Relaxed point defects in MgZr4O9 (C2/m)

Each is one defect in a periodic cell, named by the atoms that it adds and removes. Nearby atoms may have rearranged, and its site needn't be the most stable one. Unless it was free, the lattice is the bulk crystal's, which may come from another functional.

Zr in place of one O atom (Mg8O71Zr33, charge +1, atomic moments summing to 0.7 μB), loosely relaxed in r2SCAN:
112
Lattice="-0.1348 -6.8468 5.9769 0.1348 -6.8468 -5.9769 16.1431 -5.1351 -0.0255" pbc="T T T"
Mg 0.232 -6.849 -5.857
Zr 9.587 -10.266 -5.319
O 5.441 -8.555 -4.988
O 12.81 -10.247 -4.905
Zr 3.338 -8.551 -4.91
O 10.441 -8.549 -4.575
Zr 13.535 -11.979 -4.218
O 15.649 -11.997 -4.083
O 4.063 -10.276 -3.587
Zr 6.155 -10.266 -3.597
O 4.021 -6.846 -3.578
Zr 6.113 -6.845 -3.591
O 2.022 -8.576 -3.28
O 2.02 -5.115 -3.281
O 9.269 -10.281 -3.169
Mg 0.192 -9.123 -3.133
O 9.259 -6.84 -3.142
Mg 0.19 -4.569 -3.118
O 7.008 -8.551 -2.863
O 7.011 -11.972 -2.849
O 14.372 -13.768 -2.601
O 14.367 -10.21 -2.617
Zr 10.109 -11.984 -2.43
O 12.245 -11.988 -2.444
Zr 10.082 -8.556 -2.424
O 12.199 -8.597 -2.426
Zr 15.257 -11.989 -1.882
Zr 2.68 -10.315 -1.889
Zr 2.583 -6.846 -1.907
Zr 2.679 -3.376 -1.89
O 0.643 -10.531 -1.796
O 0.642 -3.155 -1.792
O 5.836 -13.696 -1.434
O 5.808 -10.269 -1.439
O 5.813 -6.845 -1.435
Zr 12.793 -13.771 -1.062
O 3.476 -12.022 -1.082
Zr 12.798 -10.197 -1.064
O 3.489 -8.589 -1.119
Zr 12.912 -6.852 -1.103
O 3.485 -5.1 -1.118
O 10.763 -13.692 -1.025
O 10.768 -10.277 -1.026
O 10.83 -6.865 -1.017
O 8.757 -15.403 -0.731
Zr 6.662 -11.981 -0.696
O 8.759 -11.988 -0.735
Zr 6.672 -8.556 -0.708
O 8.762 -8.561 -0.737
Zr 6.681 -5.134 -0.706
O 8.78 -5.131 -0.732
O 13.894 -15.4 -0.375
O 13.825 -11.984 -0.386
O 13.892 -8.567 -0.378
O 13.991 -5.134 -0.357
Mg 16.141 -14.936 -0.174
Mg 0.018 -3.895 -0.141
O 2.2 -10.278 0.339
O 2.438 -6.846 0.307
O 2.195 -3.412 0.342
O 2.117 -13.693 0.391
Mg 0.549 -6.845 0.46
O 7.355 -13.691 0.716
Zr 9.413 -13.687 0.676
O 7.369 -10.286 0.7
Zr 9.424 -10.282 0.673
O 7.384 -6.843 0.686
Zr 9.453 -6.85 0.655
O 7.381 -3.414 0.697
O 12.614 -13.688 1.041
O 5.304 -11.985 0.989
O 12.613 -10.277 1.04
Zr 3.293 -8.595 1.039
O 5.368 -8.58 0.984
Zr 3.293 -5.096 1.04
O 5.369 -5.111 0.979
Zr 3.202 -11.988 1.066
O 12.682 -6.87 1.077
O 10.312 -11.984 1.411
O 10.304 -8.568 1.403
O 10.361 -5.136 1.391
O 15.51 -15.227 1.633
O 15.509 -8.742 1.631
Zr 13.499 -15.337 1.858
Zr 13.479 -11.982 1.917
O 15.461 -11.983 1.853
Zr 13.498 -8.629 1.858
O 3.927 -10.262 2.392
Zr 6.015 -10.274 2.386
O 3.991 -6.845 2.391
Zr 6.041 -6.847 2.386
O 1.912 -8.46 2.599
O 1.911 -5.233 2.597
O 9.119 -10.281 2.832
O 9.127 -6.836 2.806
Mg 16.06 -13.581 3.028
Mg 16.059 -10.38 3.028
O 6.866 -11.988 3.119
O 6.886 -8.568 3.128
O 14.041 -13.708 3.25
O 14.04 -10.256 3.25
Zr 9.977 -11.982 3.571
O 12.077 -11.982 3.585
Zr 9.939 -8.562 3.555
O 12.06 -8.524 3.552
Zr 2.482 -6.846 4.008
O 0.446 -6.845 4.259
O 5.672 -10.269 4.542
Zr 12.773 -10.266 4.872
O 3.341 -8.518 4.897
O 10.691 -10.251 4.958
Zr 6.527 -8.56 5.285

Zr in place of one O atom (Mg8O71Zr33, charge +5, atomic moments summing to 0.5 μB), loosely relaxed in r2SCAN:
112
Lattice="-0.1348 -6.8468 5.9769 0.1348 -6.8468 -5.9769 16.1431 -5.1351 -0.0255" pbc="T T T"
Mg 0.182 -6.845 -5.928
Zr 9.555 -10.236 -5.308
O 5.356 -8.561 -5.02
Zr 3.277 -8.497 -4.91
O 12.971 -10.267 -4.771
O 15.797 -12.261 -4.16
Zr 13.729 -12.06 -4.101
O 4.059 -6.761 -3.72
Zr 6.185 -6.818 -3.692
Zr 6.102 -10.241 -3.579
O 3.911 -10.19 -3.544
Mg 0.115 -9.194 -3.329
O 9.238 -10.232 -3.191
O 9.229 -6.842 -3.174
Mg 16.205 -9.542 -3.142
O 7.014 -11.945 -2.857
O 1.899 -8.316 -2.937
O 6.92 -8.483 -2.83
O 14.435 -13.609 -2.606
O 1.685 -5.483 -2.643
O 12.216 -8.615 -2.477
Zr 10.091 -11.966 -2.449
O 12.313 -11.972 -2.376
O 14.628 -10.66 -2.419
Zr 10.062 -8.548 -2.415
Zr 0.141 -6.872 -2.009
O 0.563 -10.494 -1.849
Zr 2.568 -10.197 -1.817
Zr 3.369 -6.799 -1.772
Zr 2.605 -3.383 -1.799
O 0.569 -3.091 -1.796
O 5.802 -10.263 -1.457
O 5.802 -13.668 -1.433
O 5.51 -6.817 -1.419
Zr 12.81 -13.823 -1.328
Zr 12.842 -10.168 -1.277
O 3.389 -11.975 -1.165
O 10.754 -13.685 -1.105
O 10.786 -10.253 -1.072
O 3.637 -8.686 -0.988
O 10.785 -6.912 -0.997
Zr 12.85 -6.84 -1.036
O 3.658 -4.898 -0.989
O 8.749 -15.386 -0.697
Zr 6.697 -11.953 -0.732
O 8.785 -11.964 -0.735
Zr 6.62 -8.561 -0.678
O 8.705 -8.56 -0.744
Zr 6.604 -5.084 -0.664
O 8.714 -5.11 -0.714
O 13.828 -15.42 -0.457
O 13.92 -8.548 -0.478
O 0.094 -7.974 -0.446
O 14.002 -5.156 -0.32
Mg 15.894 -14.986 -0.226
Mg 15.999 -8.949 -0.188
O 2.497 -6.791 0.166
O 2.072 -13.626 0.404
O 2.128 -10.298 0.369
O 2.051 -3.355 0.411
Zr 9.467 -13.665 0.645
Zr 9.427 -10.276 0.65
O 7.284 -6.834 0.631
O 7.361 -13.663 0.683
O 12.827 -13.413 0.712
O 7.348 -10.264 0.697
Zr 9.39 -6.844 0.654
O 7.32 -3.39 0.699
O 12.81 -10.457 0.763
Zr 3.238 -11.966 0.917
O 5.284 -11.903 0.921
Zr 3.267 -8.602 1.097
O 5.328 -8.608 1.073
Mg 0.801 -6.919 1.059
O 12.717 -6.887 1.119
O 5.32 -5.069 1.073
Zr 3.249 -5.037 1.104
O 10.441 -15.353 1.38
O 10.368 -11.97 1.428
O 10.317 -8.569 1.378
O 10.323 -5.123 1.395
O 15.323 -15.202 1.623
O 15.382 -8.872 1.613
Zr 13.303 -15.163 1.687
Zr 13.377 -8.735 1.752
O 15.276 -11.934 1.862
Zr 13.344 -11.952 2.093
O 3.76 -10.337 2.43
Zr 5.993 -10.252 2.399
O 1.705 -8.295 2.432
O 3.918 -6.845 2.397
Zr 6.012 -6.824 2.414
O 1.699 -5.406 2.414
O 9.083 -10.283 2.819
O 9.068 -6.825 2.776
Mg 15.9 -10.356 3.042
Mg 15.88 -13.545 3.053
O 6.893 -8.548 3.133
O 13.879 -13.713 3.205
O 6.801 -12.008 3.159
O 13.879 -10.227 3.268
Zr 9.876 -8.542 3.539
O 12.008 -8.527 3.466
Zr 9.885 -11.977 3.588
O 11.997 -11.989 3.713
Zr 2.385 -6.817 3.964
O 0.365 -6.822 4.221
O 5.66 -10.225 4.516
O 3.202 -8.502 4.893
Zr 12.709 -10.317 4.983
O 10.658 -10.217 4.996
Zr 6.526 -8.536 5.27

Zr in place of one O atom (Mg8O71Zr33, charge -1, atomic moments summing to 0.6 μB), loosely relaxed in r2SCAN:
112
Lattice="-0.1348 -6.8468 5.9769 0.1348 -6.8468 -5.9769 16.1431 -5.1351 -0.0255" pbc="T T T"
Zr 9.596 -10.252 -5.31
O 5.414 -8.572 -4.991
O 12.816 -10.353 -4.932
Zr 3.275 -8.562 -4.898
O 15.683 -12.239 -4.19
Zr 13.705 -12.047 -4.062
O 4.058 -10.264 -3.602
Zr 6.137 -10.258 -3.605
O 4.048 -6.859 -3.602
Zr 6.115 -6.852 -3.598
O 9.402 -6.847 -3.267
O 9.226 -10.322 -3.19
O 2.084 -8.561 -3.223
O 2.08 -5.16 -3.224
Mg 0.122 -5.415 -3.025
Mg 0.085 -8.558 -2.916
O 7.005 -8.546 -2.853
O 6.962 -11.973 -2.842
O 14.301 -10.349 -2.696
O 14.181 -13.693 -2.631
O 12.278 -8.671 -2.461
Zr 10.139 -11.995 -2.443
O 12.19 -11.96 -2.442
Zr 10.088 -8.651 -2.373
Zr 2.671 -10.263 -1.869
Zr 2.666 -6.856 -1.866
Zr 2.546 -3.443 -1.873
O 0.491 -3.475 -1.819
O 0.659 -10.241 -1.704
O 0.656 -6.88 -1.702
O 5.795 -13.694 -1.427
O 5.787 -10.249 -1.437
O 5.787 -6.85 -1.422
O 10.927 -6.847 -1.153
Zr 12.883 -13.695 -1.053
Zr 12.918 -10.263 -1.1
Zr 13.062 -6.846 -1.059
O 10.782 -13.693 -1.034
O 3.48 -12.001 -1.035
O 10.784 -10.295 -1.023
O 3.502 -8.558 -1.015
O 3.473 -5.116 -1.036
O 8.731 -15.401 -0.742
Zr 6.628 -11.971 -0.695
O 8.725 -11.988 -0.747
Zr 6.656 -8.552 -0.678
O 8.749 -8.525 -0.725
O 8.755 -5.169 -0.721
Zr 6.662 -5.148 -0.678
O 14.04 -8.565 -0.403
O 14.042 -5.128 -0.402
O 13.785 -15.376 -0.336
O 13.779 -12.013 -0.336
Mg 16.062 -18.407 0.053
Mg 16.056 -8.987 0.053
Mg 0.212 -10.001 0.162
Mg 0.22 -7.115 0.168
O 2.087 -13.647 0.361
O 2.237 -10.268 0.403
O 2.239 -6.847 0.403
O 2.089 -3.469 0.363
Zr 9.355 -13.693 0.557
Zr 9.474 -6.847 0.639
O 7.287 -13.694 0.705
O 7.353 -10.275 0.692
Zr 9.454 -10.287 0.666
O 7.372 -6.849 0.712
O 7.359 -3.416 0.699
O 5.305 -11.961 1.01
O 12.684 -10.188 1.046
O 5.326 -8.56 1.009
O 12.667 -6.846 1.049
O 5.322 -5.144 0.996
O 15.608 -16.568 1.136
Zr 3.205 -11.989 1.098
O 15.609 -10.81 1.126
Zr 3.23 -8.558 1.13
Zr 3.216 -5.125 1.095
O 10.391 -15.424 1.365
O 10.387 -11.961 1.365
O 10.323 -8.555 1.369
O 10.325 -5.14 1.37
Zr 13.806 -15.657 1.791
Zr 13.809 -11.731 1.789
O 15.547 -8.298 1.785
Zr 13.569 -8.492 1.915
Zr 11.585 -13.693 2.367
O 3.922 -10.262 2.443
Zr 5.999 -10.279 2.398
O 3.92 -6.849 2.433
Zr 5.994 -6.847 2.399
O 1.948 -5.109 2.75
O 9.089 -10.217 2.786
O 1.906 -8.558 2.772
O 9.13 -6.846 2.788
Mg -0.01 -4.852 2.947
O 14.022 -13.694 3.03
O 6.873 -12.002 3.132
O 6.834 -8.561 3.141
Mg -0.047 -8.559 3.154
O 14.169 -10.192 3.279
O 12.145 -11.87 3.518
O 12.056 -8.581 3.534
Zr 10.003 -8.544 3.534
Zr 9.953 -11.888 3.604
Zr 2.413 -6.828 4.102
O 0.359 -6.797 4.157
O 5.677 -10.29 4.553
Zr 12.786 -10.277 4.875
O 10.652 -10.244 4.953
O 3.256 -8.559 4.953
Zr 6.498 -8.564 5.289

Zr in place of one Mg atom (Mg7O72Zr33, charge +2), loosely relaxed in r2SCAN:
112
Lattice="-0.1348 -6.8468 5.9769 0.1348 -6.8468 -5.9769 16.1431 -5.1351 -0.0255" pbc="T T T"
Zr 9.598 -10.272 -5.306
O 5.438 -8.553 -4.992
O 12.853 -10.271 -4.94
Zr 3.343 -8.544 -4.894
O 10.493 -8.562 -4.565
O 15.682 -11.912 -4.236
Zr 13.569 -12.027 -4.11
O 4.022 -10.26 -3.613
Zr 6.141 -10.269 -3.603
O 4.047 -6.835 -3.605
Zr 6.163 -6.849 -3.604
O 2.032 -8.516 -3.251
O 2.076 -5.136 -3.303
O 9.28 -10.272 -3.15
O 9.281 -6.849 -3.147
Mg 0.067 -8.635 -2.988
Zr 0.067 -5.138 -2.988
O 6.994 -11.983 -2.868
O 6.997 -8.558 -2.856
O 14.246 -13.651 -2.751
O 14.201 -10.272 -2.699
Zr 10.117 -11.984 -2.402
O 12.232 -11.97 -2.398
Zr 10.114 -8.558 -2.399
O 12.232 -8.573 -2.397
Zr 2.617 -10.281 -1.927
Zr 2.712 -6.892 -1.892
Zr 2.706 -3.382 -1.891
O 0.59 -10.259 -1.796
O 0.597 -6.778 -1.768
O 0.595 -3.501 -1.767
O 5.805 -13.695 -1.442
O 5.805 -10.272 -1.444
O 5.784 -6.846 -1.437
Zr 12.937 -13.681 -1.108
O 3.455 -11.982 -1.079
Zr 12.935 -6.863 -1.11
O 3.426 -5.136 -1.063
O 10.842 -13.689 -1.013
O 10.822 -10.269 -0.996
Zr 12.893 -10.271 -1.041
O 3.462 -8.584 -1.05
O 10.84 -6.854 -1.011
O 8.78 -15.41 -0.727
Zr 6.686 -11.983 -0.713
O 8.774 -11.984 -0.726
Zr 6.672 -8.558 -0.699
O 8.766 -8.555 -0.724
Zr 6.679 -5.136 -0.697
O 8.777 -5.136 -0.726
O 14.039 -15.382 -0.373
O 14.045 -11.968 -0.38
O 14.046 -8.575 -0.38
O 14.039 -5.161 -0.373
Mg 16.121 -15.399 -0.06
Mg 0.024 -6.855 0.033
Mg 0.021 -3.417 0.034
O 2.104 -6.873 0.347
O 2.104 -3.399 0.347
O 2.098 -13.678 0.356
O 2.098 -10.285 0.355
O 7.378 -13.699 0.698
Zr 9.471 -13.696 0.673
O 7.369 -10.269 0.701
Zr 9.456 -10.27 0.687
O 7.363 -6.844 0.702
Zr 9.46 -6.848 0.673
O 7.366 -3.425 0.7
O 12.682 -13.672 1.025
Zr 3.251 -11.982 1.016
O 5.322 -11.984 0.97
O 5.301 -8.565 0.987
O 12.683 -6.871 1.024
O 5.293 -5.135 0.982
O 12.688 -10.271 1.054
Zr 3.207 -8.573 1.084
Zr 3.204 -5.135 1.078
O 10.339 -11.982 1.417
O 10.337 -8.559 1.417
O 10.358 -5.136 1.41
O 15.546 -15.486 1.74
O 15.554 -11.993 1.769
O 15.554 -8.55 1.771
Zr 13.436 -15.361 1.867
Zr 13.526 -11.973 1.899
Zr 13.527 -8.569 1.901
O 3.91 -10.284 2.372
Zr 6.024 -10.269 2.376
O 3.885 -6.857 2.365
Zr 6.004 -6.85 2.375
O 1.894 -8.603 2.727
O 1.9 -5.134 2.698
O 9.149 -10.271 2.842
O 9.147 -6.847 2.83
Mg -0.068 -8.474 2.989
Mg -0.067 -5.133 2.988
O 6.863 -11.982 3.125
O 6.862 -8.56 3.121
O 14.113 -13.739 3.225
O 14.109 -10.272 3.252
Zr 10.003 -11.984 3.577
O 12.122 -11.995 3.586
Zr 10.003 -8.558 3.576
O 12.122 -8.549 3.586
Zr 2.483 -6.836 4.052
O 0.455 -6.854 4.181
O 5.651 -10.271 4.542
Zr 12.804 -10.272 4.872
O 3.324 -8.535 4.927
O 10.715 -10.273 4.969
Zr 6.547 -8.559 5.278
Mg 15.986 -11.99 5.917

Zr in place of one Mg atom (Mg7O72Zr33, charge +1, atomic moments summing to 0.4 μB), loosely relaxed in r2SCAN:
112
Lattice="-0.1348 -6.8468 5.9769 0.1348 -6.8468 -5.9769 16.1431 -5.1351 -0.0255" pbc="T T T"
Zr 9.602 -10.271 -5.311
O 12.835 -10.271 -4.955
O 5.449 -8.552 -4.995
Zr 3.349 -8.553 -4.907
O 10.474 -8.561 -4.569
O 15.674 -11.861 -4.194
Zr 13.59 -12.012 -4.11
O 4.045 -10.274 -3.612
Zr 6.144 -10.27 -3.608
O 4.044 -6.834 -3.604
Zr 6.153 -6.848 -3.609
O 2.057 -8.57 -3.274
O 2.033 -5.135 -3.274
O 9.279 -10.271 -3.15
O 9.282 -6.845 -3.146
Mg 0.076 -8.638 -2.978
O 6.997 -11.983 -2.87
O 6.996 -8.556 -2.86
Zr 16.184 -10.272 -2.804
O 14.237 -13.656 -2.746
O 14.147 -10.272 -2.712
Zr 10.119 -11.986 -2.404
O 12.214 -11.976 -2.404
Zr 10.118 -8.557 -2.402
O 12.213 -8.566 -2.404
Zr 2.61 -10.291 -1.934
Zr 2.706 -6.914 -1.891
Zr 2.705 -3.358 -1.89
O 0.589 -10.296 -1.78
O 0.628 -6.963 -1.794
O 0.627 -3.309 -1.794
O 5.818 -13.693 -1.444
O 5.817 -10.273 -1.445
O 5.791 -6.847 -1.441
Zr 12.935 -13.686 -1.103
O 3.449 -11.982 -1.067
O 3.479 -8.606 -1.065
Zr 12.934 -6.859 -1.103
O 3.436 -5.136 -1.092
O 10.831 -13.694 -1.011
O 10.809 -10.271 -0.991
Zr 12.882 -10.271 -1.024
O 10.829 -6.849 -1.009
O 8.775 -15.408 -0.734
Zr 6.682 -11.983 -0.709
O 8.768 -11.985 -0.727
Zr 6.672 -8.558 -0.703
O 8.763 -8.557 -0.726
Zr 6.679 -5.135 -0.704
O 8.773 -5.134 -0.734
O 14.046 -15.383 -0.37
O 13.983 -11.982 -0.378
O 13.984 -8.562 -0.377
O 14.046 -5.16 -0.37
Mg 16.137 -15.383 -0.019
Mg 0.025 -6.657 0.007
Mg 16.137 -5.159 -0.019
Mg 0.026 -3.616 0.007
O 2.158 -6.87 0.33
O 2.159 -3.401 0.33
O 2.099 -13.687 0.37
O 2.1 -10.278 0.369
O 7.376 -13.697 0.7
Zr 9.469 -13.694 0.672
O 7.367 -10.272 0.703
Zr 9.454 -10.272 0.686
O 7.368 -6.845 0.696
Zr 9.463 -6.849 0.671
O 7.372 -3.423 0.695
O 12.667 -13.689 1.033
Zr 3.221 -11.983 1.034
O 5.311 -11.984 0.967
O 5.311 -8.566 0.983
O 12.669 -6.854 1.032
Zr 3.212 -5.135 1.048
O 5.309 -5.135 0.967
O 12.679 -10.272 1.068
Zr 3.212 -8.564 1.07
O 10.333 -11.982 1.415
O 10.331 -8.56 1.414
O 10.338 -5.136 1.407
O 15.552 -12.042 1.75
O 15.539 -15.53 1.782
O 15.553 -8.503 1.75
Zr 13.455 -15.376 1.867
Zr 13.536 -11.988 1.887
Zr 13.537 -8.555 1.886
O 3.908 -10.285 2.372
Zr 6.014 -10.271 2.372
O 3.909 -6.842 2.365
Zr 6.006 -6.848 2.37
O 1.921 -8.548 2.703
O 1.908 -5.135 2.677
O 9.149 -10.271 2.842
O 9.146 -6.851 2.83
Mg -0.06 -8.482 2.999
Mg -0.065 -5.136 2.984
O 6.858 -11.982 3.117
O 6.858 -8.562 3.116
O 14.102 -13.735 3.231
O 14.116 -10.272 3.242
Zr 10.011 -11.983 3.577
O 12.118 -11.986 3.585
Zr 10.012 -8.559 3.576
O 12.118 -8.558 3.583
Zr 2.475 -6.828 4.044
O 0.453 -6.819 4.197
O 5.656 -10.27 4.538
Zr 12.819 -10.272 4.867
O 3.344 -8.513 4.912
O 10.712 -10.271 4.967
Zr 6.547 -8.559 5.273

One interstitial O atom (Mg16O145Zr64, charge -2), loosely relaxed in r2SCAN:
225
Lattice="0 -13.6935 0 -0.2697 -6.8468 11.9538 -16.1431 -1.7117 0.0255" pbc="T T T"
Mg -0.041 -3.425 0.037
Mg -0.155 -13.327 0.084
Mg -15.873 -11.988 0.133
Mg -0.169 -7.22 0.074
O -13.896 -11.989 0.404
O -13.96 -8.583 0.41
O -14.048 -5.143 0.407
O -13.962 -1.703 0.41
O -8.772 -11.992 0.743
Zr -6.681 -11.987 0.714
O -8.772 -8.556 0.739
Zr -6.68 -8.562 0.711
O -8.779 -5.139 0.734
Zr -6.683 -5.14 0.708
O -8.772 -1.726 0.737
Zr -6.679 -1.718 0.709
O -10.811 -13.706 1.017
O -10.812 -10.273 1.018
O -10.836 -6.849 1.001
O -10.835 -3.435 0.999
Zr -12.899 -13.723 1.1
O -3.436 -11.94 1.092
O -0.594 -11.626 1.075
Zr -12.903 -10.257 1.104
O -0.595 -8.92 1.062
O -3.436 -8.606 1.092
Zr -12.957 -6.854 1.104
O -3.464 -5.132 1.098
Zr -12.956 -3.43 1.102
O -3.464 -1.721 1.099
O -5.817 -13.701 1.446
O -5.847 -10.275 1.44
O -5.816 -6.85 1.443
O -5.831 -3.429 1.452
Zr -2.254 -10.274 1.726
O -0.622 -14.115 1.752
O -0.623 -6.441 1.754
O -0.604 -3.428 1.827
Zr -2.577 -13.694 1.9
Zr -2.587 -6.851 1.899
Zr -2.614 -3.426 1.967
O -12.202 -15.435 2.429
Zr -10.128 -15.418 2.409
O -12.216 -11.989 2.441
Zr -10.137 -11.987 2.424
Zr -10.129 -8.559 2.412
O -12.205 -8.548 2.433
O -12.222 -5.142 2.413
Zr -10.149 -5.142 2.399
O -14.192 -13.754 2.735
O -14.205 -10.235 2.739
O -14.21 -6.829 2.763
O -14.208 -3.457 2.763
O -6.994 -15.403 2.873
Mg -16.165 -13.971 2.91
O -6.973 -11.985 2.878
Mg -16.171 -9.958 2.876
O -6.975 -8.564 2.877
O -6.992 -5.148 2.871
Mg -0.075 -5.033 3.005
Mg -0.073 -1.821 3.006
O -9.291 -13.702 3.162
O -9.29 -10.273 3.162
O -9.294 -6.849 3.154
O -9.292 -3.435 3.154
O -1.96 -12.005 3.275
O -1.952 -8.547 3.274
O -2.067 -15.474 3.36
O -2.068 -5.076 3.358
Zr -6.113 -13.694 3.615
O -4.025 -13.695 3.617
Zr -6.065 -10.275 3.602
O -3.992 -10.275 3.611
Zr -6.114 -6.857 3.613
O -4.024 -6.857 3.614
Zr -6.151 -3.429 3.619
O -4.083 -3.428 3.654
Zr -13.648 -15.427 4.107
O -15.746 -12.031 4.06
Zr -13.735 -11.993 4.06
Zr -13.647 -8.552 4.111
Zr -13.652 -5.142 4.113
O -15.675 -15.463 4.225
O -15.675 -8.513 4.224
O -15.68 -5.141 4.269
O -10.468 -15.411 4.58
O -10.451 -11.985 4.586
O -10.463 -8.566 4.584
O -10.472 -5.143 4.577
Zr -3.339 -15.409 4.939
Zr -3.297 -11.971 4.867
Zr -3.293 -8.58 4.867
Zr -3.337 -5.142 4.939
O -12.818 -17.128 4.98
O -5.465 -15.394 5.016
O -12.868 -13.692 4.968
O -5.429 -11.986 5.004
O -12.873 -10.287 4.967
O -5.428 -8.564 5.003
O -12.82 -6.851 4.98
O -5.463 -5.158 5.015
Zr -9.616 -17.125 5.317
O -7.53 -17.121 5.276
Zr -9.602 -13.697 5.322
O -7.514 -13.686 5.278
Zr -9.585 -10.276 5.322
O -7.493 -10.277 5.277
Zr -9.604 -6.854 5.318
O -7.516 -6.865 5.275
O -2.214 -13.706 5.634
O -2.206 -10.276 5.595
O -2.211 -6.845 5.631
O -2.244 -17.123 5.682
Mg -0.174 -10.28 5.876
Mg -0.147 -17.124 6.022
Mg -0.146 -13.703 5.987
Mg -0.142 -6.848 5.987
O -14.247 -11.987 6.325
O -14.189 -15.419 6.372
O -14.188 -8.556 6.371
O -14.178 -5.141 6.392
O -8.918 -15.402 6.716
Zr -6.823 -15.4 6.677
O -8.907 -11.982 6.726
Zr -6.804 -11.979 6.672
O -8.905 -8.574 6.721
Zr -6.804 -8.574 6.671
Zr -6.819 -5.151 6.675
O -8.913 -5.146 6.712
O -10.97 -17.119 6.999
O -10.99 -13.692 6.984
O -3.539 -11.979 7.017
O -10.986 -10.28 6.982
O -3.538 -8.571 7.016
O -10.967 -6.859 6.997
Zr -13.09 -17.117 7.1
O -3.583 -15.402 7.067
Zr -13.116 -13.695 7.079
Zr -13.113 -10.278 7.078
Zr -13.087 -6.859 7.1
O -3.584 -5.15 7.066
O -5.982 -17.123 7.404
O -5.954 -13.692 7.413
O -5.931 -10.275 7.417
O -5.955 -6.859 7.413
O -0.715 -10.265 7.717
O -0.714 -17.122 7.813
O -0.709 -13.705 7.791
O -0.712 -6.84 7.787
Zr -2.751 -17.124 7.932
Zr -2.743 -13.696 7.908
Zr -2.722 -10.275 7.889
Zr -2.739 -6.855 7.909
O -12.363 -18.835 8.378
Zr -10.27 -18.837 8.383
O -12.384 -15.399 8.378
Zr -10.297 -15.405 8.381
O -12.415 -11.986 8.358
Zr -10.308 -11.985 8.372
O -12.385 -8.576 8.377
Zr -10.296 -8.57 8.379
O -14.378 -17.11 8.72
O -14.406 -13.712 8.718
O -14.408 -10.261 8.715
O -14.378 -6.863 8.717
O -7.141 -18.845 8.833
O -7.137 -15.4 8.833
O -7.121 -11.978 8.837
O -7.124 -8.573 8.838
Mg -0.213 -18.81 9.022
Mg -0.212 -15.433 9.017
Mg -0.222 -12.03 9.017
Mg -0.226 -8.55 9.004
O -9.429 -17.119 9.124
O -9.443 -13.691 9.117
O -9.443 -10.282 9.119
O -9.43 -6.859 9.126
O -2.195 -18.838 9.277
O -2.193 -15.402 9.277
O -2.186 -11.983 9.271
O -2.188 -8.566 9.272
O -4.245 -17.12 9.537
Zr -6.3 -17.122 9.574
Zr -6.277 -13.692 9.583
O -4.206 -13.672 9.568
Zr -6.26 -10.275 9.589
O -4.182 -10.275 9.59
Zr -6.276 -6.859 9.582
O -4.205 -6.878 9.569
Zr -13.765 -18.835 10.068
Zr -13.848 -15.41 10.11
Zr -13.854 -11.986 10.076
Zr -13.854 -8.566 10.107
O -15.767 -18.834 10.23
O -15.86 -11.978 10.219
O -15.856 -15.432 10.292
O -15.857 -8.528 10.294
O -10.597 -18.836 10.55
O -10.6 -15.408 10.548
O -10.618 -11.987 10.541
O -10.601 -8.568 10.548
O -12.949 -20.56 10.908
Zr -3.514 -18.831 10.923
O -12.946 -17.112 10.911
Zr -3.514 -15.412 10.922
O -12.997 -13.684 10.921
Zr -3.48 -11.978 10.915
O -13 -10.292 10.921
Zr -3.479 -8.568 10.917
O -5.621 -18.843 10.979
O -5.621 -15.4 10.98
O -5.594 -11.98 10.994
O -5.595 -8.571 10.993
Zr -9.731 -20.552 11.287
O -7.653 -20.559 11.256
Zr -9.736 -17.12 11.288
O -7.661 -17.122 11.254
Zr -9.743 -13.694 11.284
O -7.657 -13.684 11.252
Zr -9.74 -10.279 11.283
O -7.652 -10.279 11.25
O -2.556 -17.121 11.506
O -2.469 -20.544 11.606
O -2.471 -13.696 11.606
O -2.393 -10.274 11.621
